Relaxed structures from a DFT study of an O vacancy near the interface of monoclinic HfO2(001) on amorphous SiO2

They can include metastable forms and reference structures, such as a clean host or a free molecule. Learned potentials proposed many of the starting structures, and made any amorphous part.

A periodic cell (Hf50O177Si39, charge -1, net moment 1 μB), relaxed in HSE06:
266
Lattice="11.4649 0 0 0.1224 11.5557 0 0 0 26.6217" pbc="T T T"
O 10.512 1.823 0.114
O 0.534 4.079 0.061
O 2.883 8.641 0.096
O 7.945 8.831 0.106
O 3.465 11.322 0.096
O 1.179 6.734 0.209
O 6.169 4.151 0.309
O 2.787 2.299 0.509
O 9.64 5.296 0.523
O 0.595 9.308 0.519
O 7.467 0.254 0.618
Hf 5.698 11.408 0.695
O 5.452 7.02 0.765
Hf 3.544 6.781 0.971
Hf 10.003 9.014 0.985
Hf 0.794 2.23 1.236
Hf 7.766 4.483 1.257
Hf 9.131 0.787 1.418
Hf 4.739 3.192 1.4
Hf 0.136 5.585 1.597
Hf 2.417 10.097 1.565
Hf 6.825 7.988 1.685
O 1.217 0.321 1.793
O 8.323 2.682 1.812
O 3.626 4.896 1.761
O 5.862 9.731 1.886
O 10.635 7.35 2.003
O 5.478 1.443 2.354
O 10.137 10.686 2.398
O 7.749 6.163 2.464
O 0.917 3.773 2.55
O 3.293 8.356 2.567
O 10.832 1.74 2.743
O 8.624 8.663 2.719
O 6.31 4.01 2.825
O 1.694 6.27 2.814
O 3.867 10.961 2.788
O 3.547 2.845 3.228
O 10.339 5.115 3.231
O 8.151 0.555 3.281
O 1.258 9.737 3.274
O 5.895 7.58 3.491
Hf 0.228 0.004 3.674
Hf 7.155 2.288 3.697
Hf 2.627 4.614 3.709
Hf 9.504 6.968 3.721
Hf 4.846 9.35 3.757
Hf 3.972 1.051 4.049
Hf 1.775 7.931 4.144
Hf 8.674 10.299 4.111
Hf 10.871 3.345 4.174
Hf 6.326 5.686 4.184
O 1.95 0.762 4.447
O 8.865 3.038 4.501
O 4.332 5.384 4.473
O 6.664 10.029 4.453
O 11.236 7.559 4.563
O 5.867 1.319 5.023
O 10.56 10.553 5.045
O 1.318 3.634 5.109
O 8.229 5.933 5.114
O 3.65 8.253 5.151
O 11.17 1.465 5.337
O 6.617 3.778 5.38
O 2.077 6.075 5.405
O 8.964 8.386 5.37
O 4.394 10.721 5.353
O 3.605 2.05 5.908
O 1.373 8.971 5.931
O 8.289 11.295 5.914
O 10.503 4.378 5.955
O 5.967 6.591 6.042
Hf 1.607 1.733 6.332
Hf 6.297 10.965 6.304
Hf 8.49 4.043 6.353
Hf 3.937 6.358 6.376
Hf 10.858 8.623 6.36
Hf 9.927 0.403 6.733
Hf 5.326 2.755 6.727
Hf 0.779 5.059 6.8
Hf 7.71 7.346 6.798
Hf 3.122 9.651 6.76
O 8.955 2.222 7.118
O 4.378 4.541 7.138
O 6.727 9.125 7.098
O 2.206 11.46 7.098
O 11.325 6.851 7.233
O 6.202 1.05 7.635
O 10.857 10.251 7.648
O 1.683 3.368 7.715
O 4.018 7.952 7.744
O 8.577 5.642 7.764
O 0.07 1.283 7.922
O 4.788 10.508 7.938
O 7.021 3.623 7.986
O 2.455 5.925 8.029
O 9.357 8.169 8.034
O 8.806 0.069 8.507
O 4.296 2.447 8.547
O 2.073 9.331 8.536
O 11.174 4.692 8.611
O 6.672 7.028 8.666
Hf 7.905 1.859 8.897
Hf 5.679 8.806 8.943
Hf 3.331 4.222 8.979
Hf 1.224 11.188 8.954
Hf 10.242 6.488 9.066
Hf 4.625 0.586 9.287
Hf 9.406 9.833 9.348
Hf 0.213 2.85 9.367
Hf 7.103 5.201 9.433
Hf 2.487 7.559 9.45
O 7.408 9.509 9.732
O 9.644 2.43 9.847
O 5.1 4.909 9.855
O 0.526 7.095 9.915
O 6.551 0.849 10.229
O 11.262 10.165 10.204
O 2.041 3.238 10.332
O 8.963 5.372 10.39
O 4.425 7.744 10.353
O 7.338 3.285 10.515
O 5.163 10.237 10.506
O 0.46 1.01 10.566
O 2.837 5.635 10.63
O 9.697 7.899 10.728
O 4.282 1.581 11.049
O 2.068 8.812 11.115
O 8.962 10.961 11.119
O 11.259 3.876 11.246
Hf 2.314 1.203 11.495
O 6.718 6.135 11.503
Hf 9.235 3.605 11.561
Hf 4.705 5.972 11.603
Hf 7.064 10.442 11.596
Hf 0.101 8.239 11.71
Hf 6.117 2.192 11.764
Hf 3.776 9.581 11.843
Hf 10.752 11.509 11.824
Hf 1.557 4.605 12.027
O 4.994 3.85 12.445
Hf 8.413 7.021 12.379
O 7.562 8.762 12.397
O 3.038 11.221 12.49
O 1.441 6.864 12.584
O 10.986 9.812 12.718
O 9.62 1.658 12.771
O 2.536 2.913 12.848
O 7.197 0.669 12.854
O 3.971 7.792 12.941
O 7.586 3.069 13.017
O 9.346 4.915 13.078
O 5.457 10.507 13.072
O 0.631 0.644 13.17
O 10.47 7.047 13.186
O 3.326 5.446 13.252
Si 3.999 3.109 13.515
O 4.779 1.606 13.589
Si 8.232 1.71 13.614
Si 2.727 6.927 13.556
O 0.473 4.758 13.659
Si 10.58 5.55 13.927
Si 5.012 0.05 14.211
O 1.581 9.823 14.276
O 8.05 6.892 14.365
Si 0.8 11.278 14.476
O 3.922 3.549 15.026
O 2.326 7.418 15.052
O 3.933 11.049 15.102
O 10.773 10.994 15.098
O 8.19 1.686 15.242
O 6.128 0.255 15.358
O 10.388 5.338 15.53
Si 1.613 8.792 15.532
O 8.963 9.062 15.565
O 1.502 0.403 15.72
Si 8.215 7.621 15.768
O 11.537 8.61 15.962
Si 10.349 9.726 16.018
Si 6.885 1.385 16.201
Si 2.886 11.119 16.303
O 5.998 2.738 16.435
O 6.763 7.836 16.427
Si 4.607 3.584 16.467
O 2.44 9.593 16.684
O 4.772 5.153 16.797
O 9.009 6.842 16.981
Si 10.238 5.803 17.061
O 3.518 2.956 17.473
O 10.22 10.248 17.527
O 3.378 0.31 17.586
O 0.135 6.52 17.561
O 7.211 0.77 17.663
O 4.566 7.707 17.664
Si 6.078 8.31 17.787
Si 4.189 6.148 17.934
O 6.32 9.894 17.873
O 2.61 5.995 18.128
O 10.006 4.641 18.214
Si 3.061 1.699 18.356
O 1.489 1.741 18.693
Si 7.03 11.092 18.693
Si 1.181 6.348 18.766
Si 10.053 10.575 19.078
O 6.642 7.695 19.192
O 4.952 5.67 19.274
O 10.743 0.368 19.41
O 8.458 10.709 19.375
O 1.284 7.702 19.622
O 3.961 1.755 19.681
Si 10.698 4.36 19.682
O 0.644 5.156 19.717
Si 0.376 1.462 19.837
O 5.942 11.417 19.839
O 10.998 2.817 20.01
O 10.729 9.398 19.968
Si 6.126 6.437 20.061
O 7.362 5.45 20.319
O 1.818 10.101 20.448
Si 0.714 8.905 20.505
Si 4.809 0.804 20.662
O 9.779 4.861 20.918
O 1.175 0.979 21.183
O 5.818 1.729 21.503
Si 8.315 5.014 21.547
O 5.46 6.833 21.493
O 3.797 11.545 21.523
Si 2.196 11.222 21.568
O 5.219 4.207 21.995
O 7.739 3.595 22.141
O 0.564 8.46 22.058
Si 6.238 3.006 22.372
Si 5.031 5.71 22.577
O 8.288 6.195 22.676
O 1.726 10.596 23.007
O 3.541 5.838 23.119
Si 0.757 9.325 23.41
O 6.058 2.468 23.896
O 6.007 5.843 23.857
O 10.785 9.812 23.938
Si 7.401 6.614 23.986
O 7.121 8.174 24.249
O 10.144 0.692 24.338
O 11.247 2.972 24.429
O 1.713 4.665 24.367
O 8.292 10.404 24.492
O 3.536 1.428 24.591
Si 3.219 5.173 24.572
O 1.344 8.412 24.603
O 10.719 5.489 24.761
Si 9.818 10.756 24.803
Si 4.811 2.428 24.903
O 4.149 3.888 24.918
Si 0.338 4.348 25.077
Si 11.108 1.598 25.219
O 8.162 6.03 25.29
Si 7.282 9.415 25.3
O 1.142 1.056 25.672
O 3.447 6.208 25.726
O 5.956 10.204 25.715
Si 9.696 6.211 25.778
Si 2.776 1.09 25.987
O 10.152 7.716 26.007
Si 1.385 8.216 26.203
O 5.217 1.831 26.369
O 9.984 10.749 26.415

A periodic cell (Hf50O177Si39, charge -2), relaxed in HSE06:
266
Lattice="11.4649 0 0 0.1224 11.5557 0 0 0 26.6217" pbc="T T T"
O 10.522 1.829 0.129
O 0.541 4.084 0.071
O 2.883 8.642 0.101
O 7.948 8.833 0.112
O 3.469 11.323 0.098
O 1.169 6.742 0.202
O 6.183 4.152 0.309
O 2.787 2.3 0.51
O 9.649 5.303 0.527
O 0.598 9.317 0.524
O 7.472 0.258 0.626
Hf 5.701 11.413 0.713
O 5.444 7.021 0.787
Hf 3.535 6.784 0.999
Hf 10.007 9.019 0.997
Hf 0.802 2.232 1.254
Hf 7.775 4.485 1.265
Hf 9.135 0.788 1.432
Hf 4.751 3.195 1.407
Hf 0.143 5.591 1.608
Hf 2.424 10.1 1.576
Hf 6.829 7.987 1.696
O 1.228 0.327 1.803
O 8.337 2.686 1.816
O 3.633 4.889 1.761
O 5.872 9.733 1.889
O 10.64 7.353 2.004
O 5.487 1.444 2.352
O 10.146 10.688 2.404
O 7.757 6.165 2.466
O 0.927 3.778 2.559
O 3.302 8.365 2.569
O 8.631 8.667 2.722
O 10.844 1.74 2.76
O 6.317 4.01 2.825
O 1.717 6.279 2.802
O 3.88 10.966 2.786
O 3.554 2.845 3.232
O 10.353 5.12 3.238
O 8.162 0.56 3.288
O 1.269 9.742 3.282
O 5.911 7.588 3.502
Hf 0.238 0.007 3.694
Hf 7.167 2.294 3.709
Hf 2.634 4.615 3.719
Hf 9.512 6.975 3.734
Hf 4.859 9.357 3.767
Hf 3.981 1.052 4.063
Hf 8.687 10.302 4.128
Hf 10.885 3.348 4.195
Hf 6.337 5.687 4.196
Hf 1.784 7.935 4.158
O 1.961 0.75 4.465
O 8.878 3.037 4.506
O 4.34 5.389 4.464
O 6.675 10.042 4.453
O 11.245 7.568 4.56
O 5.877 1.325 5.019
O 1.335 3.637 5.117
O 8.241 5.937 5.116
O 3.657 8.262 5.143
O 10.576 10.558 5.052
O 11.188 1.469 5.364
O 6.631 3.781 5.377
O 2.083 6.08 5.397
O 8.973 8.394 5.367
O 4.407 10.728 5.354
O 3.615 2.043 5.912
O 1.382 8.969 5.95
O 8.309 11.296 5.926
O 10.515 4.38 5.961
O 5.972 6.583 6.043
Hf 6.312 10.966 6.32
Hf 1.621 1.719 6.361
Hf 8.501 4.038 6.369
Hf 3.94 6.358 6.382
Hf 10.859 8.626 6.375
Hf 5.336 2.76 6.735
Hf 9.948 0.399 6.774
Hf 0.792 5.061 6.817
Hf 7.714 7.348 6.811
Hf 3.133 9.662 6.767
O 8.98 2.225 7.131
O 4.372 4.537 7.125
O 6.728 9.123 7.089
O 2.233 11.466 7.14
O 11.328 6.848 7.226
O 6.215 1.054 7.625
O 1.682 3.355 7.727
O 4.019 7.96 7.716
O 10.842 10.236 7.653
O 8.586 5.634 7.764
O 4.8 10.512 7.934
O 0.134 1.254 7.972
O 7.026 3.621 7.978
O 2.463 5.92 8.021
O 9.354 8.161 8.031
O 8.811 0.074 8.521
O 4.314 2.456 8.546
O 11.182 4.69 8.61
O 2.131 9.359 8.574
O 6.691 7.034 8.655
Hf 7.897 1.863 8.913
Hf 3.339 4.223 8.993
Hf 5.662 8.8 8.954
Hf 10.243 6.486 9.07
Hf 1.313 11.174 9.069
Hf 4.599 0.589 9.293
Hf 0.222 2.853 9.396
Hf 7.108 5.205 9.442
Hf 9.399 9.83 9.365
Hf 2.507 7.556 9.478
O 7.38 9.519 9.731
O 9.647 2.445 9.84
O 5.106 4.923 9.82
O 0.53 7.089 9.898
O 6.541 0.856 10.219
O 11.268 10.15 10.198
O 4.452 7.679 10.277
O 2.056 3.224 10.352
O 8.977 5.372 10.395
O 7.345 3.294 10.511
O 5.086 10.234 10.508
O 0.445 1.055 10.584
O 2.831 5.628 10.618
O 9.702 7.897 10.709
O 4.28 1.57 11.053
O 2.077 8.77 11.123
O 8.98 10.926 11.128
O 11.264 3.886 11.248
Hf 2.331 1.188 11.534
O 6.734 6.146 11.472
Hf 9.236 3.595 11.566
Hf 4.71 6.02 11.575
Hf 7.043 10.428 11.615
Hf 0.114 8.22 11.697
Hf 6.108 2.192 11.777
Hf 10.789 11.479 11.817
Hf 3.661 9.841 11.89
Hf 1.567 4.601 12.044
O 5.015 3.915 12.372
Hf 8.424 7.014 12.366
O 7.612 8.759 12.394
O 1.423 6.834 12.583
O 11.02 9.783 12.727
O 7.226 0.659 12.776
O 9.656 1.629 12.769
O 2.557 2.963 12.882
O 3.933 7.863 12.861
O 7.622 3.048 13.004
O 5.487 10.465 13.046
O 3.394 11.53 12.99
O 0.711 0.602 13.144
O 9.342 4.909 13.082
O 3.36 5.486 13.215
O 10.467 7.035 13.174
Si 4.04 3.206 13.488
Si 2.746 6.964 13.504
Si 8.245 1.665 13.58
O 4.853 1.75 13.581
O 0.466 4.739 13.674
Si 10.579 5.544 13.922
Si 4.717 0.038 14.067
O 1.645 9.792 14.243
O 8.041 6.893 14.357
Si 0.875 11.256 14.463
O 3.996 3.711 14.987
O 2.348 7.391 15.024
O 10.844 10.982 15.088
O 5.968 0.32 15.177
O 8.17 1.597 15.199
O 4.019 10.818 15.274
O 10.378 5.35 15.53
Si 1.595 8.739 15.493
O 8.935 9.092 15.543
O 1.587 0.365 15.702
Si 8.193 7.643 15.746
O 11.494 8.537 15.822
Si 10.36 9.701 15.959
Si 6.792 1.321 16.073
O 6.009 2.725 16.408
Si 4.621 3.555 16.442
O 6.741 7.837 16.415
Si 2.89 11.005 16.361
O 2.305 9.519 16.731
O 4.795 5.079 16.936
O 8.993 6.875 16.968
Si 10.21 5.826 17.05
O 3.484 2.829 17.33
O 7.14 0.69 17.535
O 10.289 10.172 17.493
O 0.098 6.545 17.577
O 3.293 0.193 17.693
O 4.532 7.658 17.658
Si 6.034 8.278 17.771
O 6.224 9.861 17.891
Si 4.15 6.113 17.987
O 2.565 5.961 18.131
O 9.967 4.658 18.2
Si 3.023 1.659 18.318
Si 6.989 11.077 18.622
O 1.454 1.774 18.669
Si 1.145 6.338 18.773
Si 10.041 10.548 19.02
O 6.611 7.667 19.178
O 8.438 10.686 19.27
O 10.717 0.354 19.353
O 4.85 5.711 19.387
O 3.941 1.796 19.633
O 1.257 7.678 19.648
Si 10.654 4.352 19.661
O 0.604 5.138 19.712
Si 0.335 1.459 19.793
O 5.953 11.471 19.802
O 10.937 2.802 19.978
O 10.698 9.396 19.965
Si 6.089 6.449 20.093
O 7.317 5.442 20.327
O 1.791 10.09 20.427
Si 0.682 8.901 20.501
Si 4.787 0.835 20.608
O 9.743 4.854 20.905
O 1.133 0.971 21.142
O 3.648 0.006 21.457
O 5.765 1.756 21.489
Si 8.284 5.008 21.543
O 5.489 6.869 21.549
Si 2.173 11.227 21.527
O 5.208 4.234 22.02
O 7.718 3.586 22.138
O 0.539 8.474 22.062
Si 6.211 3.013 22.37
Si 5.034 5.735 22.612
O 8.271 6.185 22.678
O 1.724 10.61 22.98
O 3.542 5.866 23.146
Si 0.756 9.344 23.407
O 6.046 2.461 23.89
O 6.005 5.848 23.897
O 10.79 9.836 23.943
Si 7.403 6.617 23.997
O 7.129 8.18 24.254
O 10.133 0.709 24.354
O 11.252 2.977 24.442
O 1.716 4.668 24.373
O 8.294 10.409 24.5
O 3.531 1.431 24.596
Si 3.219 5.18 24.59
O 1.349 8.438 24.603
O 10.726 5.495 24.767
Si 9.817 10.768 24.814
Si 4.806 2.428 24.907
O 4.15 3.891 24.919
Si 0.344 4.353 25.089
Si 11.11 1.603 25.233
O 8.174 6.036 25.294
Si 7.285 9.419 25.31
O 1.142 1.048 25.672
O 5.959 10.209 25.722
O 3.444 6.206 25.75
Si 9.707 6.22 25.786
Si 2.774 1.089 25.993
O 10.156 7.728 26.006
Si 1.386 8.226 26.205
O 5.219 1.835 26.371
O 9.986 10.756 26.424

A periodic cell (Hf50O177Si39, charge +1, net moment 1 μB), relaxed in HSE06:
266
Lattice="11.4649 0 0 0.1224 11.5557 0 0 0 26.6217" pbc="T T T"
O 10.494 1.83 0.118
O 0.529 4.078 0.063
O 2.877 8.64 0.096
O 7.94 8.838 0.118
O 3.449 11.322 0.108
O 1.181 6.735 0.225
O 6.144 4.147 0.326
O 2.781 2.295 0.529
O 9.636 5.291 0.543
O 0.589 9.305 0.515
O 7.453 0.259 0.632
Hf 5.687 11.401 0.674
O 5.455 7.014 0.766
Hf 3.546 6.78 0.945
Hf 9.998 9.014 0.976
Hf 0.782 2.231 1.229
Hf 7.749 4.487 1.255
Hf 9.121 0.79 1.412
Hf 4.714 3.189 1.4
Hf 0.125 5.585 1.59
Hf 2.4 10.095 1.556
Hf 6.818 7.995 1.681
O 1.192 0.314 1.797
O 8.302 2.686 1.831
O 3.609 4.904 1.779
O 5.843 9.73 1.899
O 10.627 7.353 2.021
O 5.463 1.452 2.383
O 10.121 10.692 2.411
O 7.739 6.167 2.474
O 0.901 3.775 2.556
O 3.276 8.354 2.577
O 8.611 8.667 2.731
O 10.818 1.745 2.753
O 6.298 4.021 2.842
O 1.662 6.267 2.844
O 3.842 10.958 2.805
O 3.528 2.846 3.243
O 10.32 5.113 3.243
O 8.136 0.555 3.295
O 1.236 9.731 3.277
O 5.88 7.577 3.5
Hf 7.134 2.286 3.691
Hf 2.612 4.615 3.701
Hf 9.488 6.964 3.712
Hf 4.827 9.343 3.75
Hf 0.33 11.55 3.658
Hf 3.962 1.048 4.04
Hf 1.76 7.93 4.133
Hf 8.658 10.299 4.1
Hf 10.85 3.35 4.162
Hf 6.307 5.688 4.178
O 1.929 0.775 4.44
O 8.847 3.034 4.524
O 4.313 5.383 4.5
O 6.647 10.027 4.472
O 11.219 7.554 4.584
O 5.851 1.309 5.054
O 1.296 3.63 5.121
O 8.204 5.925 5.13
O 10.533 10.549 5.058
O 3.632 8.242 5.172
O 11.145 1.462 5.353
O 6.59 3.768 5.403
O 2.057 6.07 5.433
O 8.944 8.378 5.386
O 4.369 10.71 5.365
O 3.588 2.042 5.926
O 1.355 8.981 5.927
O 8.272 11.299 5.935
O 10.489 4.382 5.973
O 5.947 6.589 6.065
Hf 1.587 1.734 6.29
Hf 8.473 4.052 6.345
Hf 10.846 8.618 6.342
Hf 6.276 10.962 6.295
Hf 3.922 6.351 6.378
Hf 9.893 0.417 6.712
Hf 5.311 2.743 6.729
Hf 3.099 9.65 6.747
Hf 0.762 5.063 6.792
Hf 7.692 7.344 6.79
O 6.708 9.122 7.118
O 2.15 11.45 7.089
O 8.965 2.235 7.152
O 4.348 4.52 7.164
O 11.308 6.854 7.254
O 6.198 1.045 7.679
O 1.643 3.356 7.739
O 10.869 10.278 7.654
O 8.561 5.655 7.782
O 3.99 7.957 7.781
O 4.776 10.516 7.948
O 0.098 1.282 7.964
O 7.011 3.621 8.002
O 9.344 8.187 8.049
O 2.441 5.923 8.056
O 8.812 0.076 8.53
O 1.988 9.283 8.518
O 4.27 2.411 8.587
O 11.151 4.704 8.64
O 6.65 7.03 8.693
Hf 7.899 1.867 8.904
Hf 5.659 8.799 8.931
Hf 1.069 11.094 8.879
Hf 3.31 4.196 8.973
Hf 10.222 6.506 9.071
Hf 4.696 0.571 9.302
Hf 0.144 2.881 9.377
Hf 7.096 5.198 9.428
Hf 2.468 7.545 9.445
Hf 9.359 9.827 9.353
O 7.376 9.532 9.747
O 2.7 0.169 9.761
O 9.628 2.425 9.891
O 5.086 4.906 9.858
O 0.519 7.114 9.94
O 11.228 10.121 10.204
O 6.571 0.834 10.271
O 2.031 3.097 10.335
O 8.956 5.354 10.394
O 4.372 7.762 10.419
O 7.318 3.288 10.538
O 5.122 10.206 10.52
O 0.453 0.981 10.552
O 2.813 5.563 10.633
O 9.672 7.896 10.762
O 4.303 1.515 11.144
O 2.08 8.915 11.147
O 8.961 10.93 11.153
O 11.258 3.853 11.264
Hf 2.299 1.219 11.511
O 6.71 6.128 11.532
Hf 9.21 3.641 11.578
Hf 4.712 5.912 11.614
Hf 7.043 10.45 11.604
Hf 0.093 8.226 11.73
Hf 6.135 2.185 11.813
Hf 10.745 11.499 11.827
Hf 3.83 9.447 11.878
Hf 1.547 4.576 12.045
Hf 8.392 7.044 12.42
O 7.468 8.768 12.421
O 5.017 3.86 12.466
O 1.478 6.862 12.557
O 11.039 9.827 12.724
O 7.197 0.634 12.902
O 9.687 1.562 12.858
O 2.554 2.882 12.858
O 7.666 3.016 13.022
O 3.994 7.728 12.993
O 5.298 10.599 13.027
O 0.925 0.51 13.059
O 9.345 4.95 13.088
O 10.488 7.07 13.2
O 3.306 5.383 13.261
O 4.822 1.662 13.629
Si 4.004 3.154 13.553
Si 2.723 6.869 13.584
Si 8.277 1.648 13.658
O 0.469 4.784 13.658
Si 10.577 5.577 13.956
Si 5.033 0.113 14.242
O 1.707 9.772 14.216
O 8.091 6.937 14.391
Si 0.888 11.21 14.43
O 10.825 11.002 14.973
O 3.864 11.187 15.024
O 3.895 3.558 15.065
O 2.324 7.362 15.07
O 8.197 1.644 15.276
O 6.139 0.209 15.392
Si 1.685 8.778 15.53
O 10.403 5.364 15.55
O 9.018 9.105 15.561
O 1.47 0.347 15.73
Si 8.262 7.671 15.802
O 0.139 8.69 15.951
Si 10.4 9.794 15.992
Si 6.888 1.362 16.242
Si 2.906 11.142 16.311
O 5.992 2.712 16.41
O 6.807 7.881 16.441
Si 4.618 3.582 16.5
O 2.553 9.584 16.641
O 4.815 5.148 16.806
O 9.067 6.897 17
Si 10.278 5.837 17.093
O 3.542 2.963 17.517
O 10.288 10.391 17.468
O 3.414 0.329 17.573
O 0.188 6.55 17.559
O 7.199 0.77 17.704
O 4.6 7.696 17.66
Si 6.101 8.315 17.81
O 6.311 9.904 17.896
Si 4.227 6.141 17.951
O 2.647 5.982 18.128
O 10.037 4.681 18.238
Si 3.094 1.697 18.395
O 1.524 1.714 18.721
Si 7.047 11.075 18.731
Si 1.228 6.364 18.778
Si 10.098 10.601 19.05
O 6.67 7.694 19.205
O 4.992 5.663 19.285
O 8.5 10.679 19.341
O 10.758 0.388 19.459
O 1.362 7.721 19.622
O 4.013 1.721 19.699
Si 10.73 4.385 19.709
O 0.67 5.191 19.734
Si 0.405 1.475 19.873
O 10.786 9.385 19.871
O 5.988 11.386 19.903
O 11.045 2.842 20.015
Si 6.16 6.435 20.08
O 7.398 5.455 20.343
Si 0.751 8.921 20.486
O 1.842 10.128 20.458
Si 4.846 0.782 20.708
O 9.809 4.865 20.95
O 1.204 0.998 21.22
O 5.851 1.716 21.539
O 5.48 6.828 21.505
Si 8.342 5.01 21.575
Si 2.216 11.233 21.597
O 3.82 11.545 21.565
O 5.241 4.197 22
O 0.548 8.488 22.038
O 7.764 3.591 22.168
Si 6.262 3.004 22.394
Si 5.041 5.7 22.579
O 8.303 6.183 22.716
O 1.73 10.595 23.028
O 3.545 5.817 23.11
Si 0.753 9.324 23.406
O 6.065 2.479 23.923
O 6 5.832 23.873
Si 7.394 6.598 24.006
O 10.786 9.806 23.958
O 10.137 0.691 24.343
O 7.121 8.161 24.266
O 11.238 2.975 24.43
O 1.702 4.675 24.368
O 8.287 10.403 24.502
O 3.532 1.423 24.602
Si 3.214 5.165 24.562
O 1.334 8.395 24.596
O 10.703 5.487 24.774
Si 9.814 10.756 24.806
Si 4.806 2.427 24.911
O 4.131 3.88 24.944
Si 0.33 4.349 25.074
Si 11.094 1.604 25.219
O 8.139 6.02 25.33
Si 7.28 9.408 25.298
O 1.13 1.076 25.698
O 3.444 6.208 25.716
O 5.95 10.193 25.722
Si 9.681 6.201 25.791
Si 2.767 1.093 25.993
O 10.142 7.706 26.027
Si 1.38 8.211 26.194
O 5.204 1.823 26.384
O 9.972 10.755 26.427
